Relaxed structures: BaScCuTe2Se

In BaScCuTe2Se, every Sc atom was replaced by Al, Y, In or Bi. Each began in the structure of BaScCuTe2Se, and the atoms and the lattice relaxed within its symmetry.

BaAlCuTe2Se (Cmc21), relaxed in PBEsol (GPAW):
{"group": "Cmc2_1", "cell": {"a": 4.124, "b": 14.059, "c": 10.706}, "sites": [["Al", "4a", 0, 0.0099, 0.9963], ["Ba", "4a", 0, 0.2366, 0.7601], ["Cu", "4a", 0, 0.4586, 0.2585], ["Se", "4a", 0, 0.3729, 0.4541], ["Te", "4a", 0, 0.0677, 0.241], ["Te", "4a", 0, 0.3759, 0.0399]]}

BaYCuTe2Se (Cmc21), relaxed in PBEsol (GPAW):
{"group": "Cmc2_1", "cell": {"a": 4.26, "b": 14.476, "c": 11.167}, "sites": [["Ba", "4a", 0, 0.2393, 0.7726], ["Cu", "4a", 0, 0.4703, 0.2492], ["Se", "4a", 0, 0.3787, 0.4328], ["Te", "4a", 0, 0.0767, 0.2408], ["Te", "4a", 0, 0.3572, 0.0634], ["Y", "4a", 0, 0.0009, 0.4912]]}

BaInCuTe2Se (Cmc21), relaxed in PBEsol (GPAW):
{"group": "Cmc2_1", "cell": {"a": 4.298, "b": 13.705, "c": 11.309}, "sites": [["Ba", "4a", 0, 0.2383, 0.7642], ["Cu", "4a", 0, 0.4563, 0.2528], ["In", "4a", 0, 0.0062, 0.9987], ["Se", "4a", 0, 0.3677, 0.4416], ["Te", "4a", 0, 0.065, 0.2446], ["Te", "4a", 0, 0.362, 0.048]]}

BaBiCuTe2Se (Cmc21), relaxed in PBEsol (GPAW):
{"group": "Cmc2_1", "cell": {"a": 4.373, "b": 14.069, "c": 11.499}, "sites": [["Ba", "4a", 0, 0.2392, 0.768], ["Bi", "4a", 0, 0.0014, 0.9963], ["Cu", "4a", 0, 0.4632, 0.2503], ["Se", "4a", 0, 0.3676, 0.4309], ["Te", "4a", 0, 0.0712, 0.2465], ["Te", "4a", 0, 0.3538, 0.0581]]}

BaAlCuTe2Se (Cmc21), held on the lattice of BaScCuTe2Se, relaxed in r2SCAN (VASP):
{"group": "Cmc2_1", "cell": {"a": 4.227, "b": 14.597, "c": 10.964}, "sites": [["Al", "4a", 0, 0.0117, 0.0054], ["Ba", "4a", 0, 0.235, 0.7632], ["Cu", "4a", 0, 0.4652, 0.2557], ["Se", "4a", 0, 0.3803, 0.4448], ["Te", "4a", 0, 0.0718, 0.238], ["Te", "4a", 0, 0.3809, 0.0429]]}

BaAlCuTe2Se (Cmc21), held on the lattice of BaScCuTe2Se, relaxed in PBEsol (GPAW):
{"group": "Cmc2_1", "cell": {"a": 4.169, "b": 14.379, "c": 10.776}, "sites": [["Al", "4a", 0, 0.0095, 0.9975], ["Ba", "4a", 0, 0.2357, 0.7623], ["Cu", "4a", 0, 0.461, 0.2572], ["Se", "4a", 0, 0.3766, 0.4511], ["Te", "4a", 0, 0.0683, 0.2406], ["Te", "4a", 0, 0.3781, 0.0413]]}
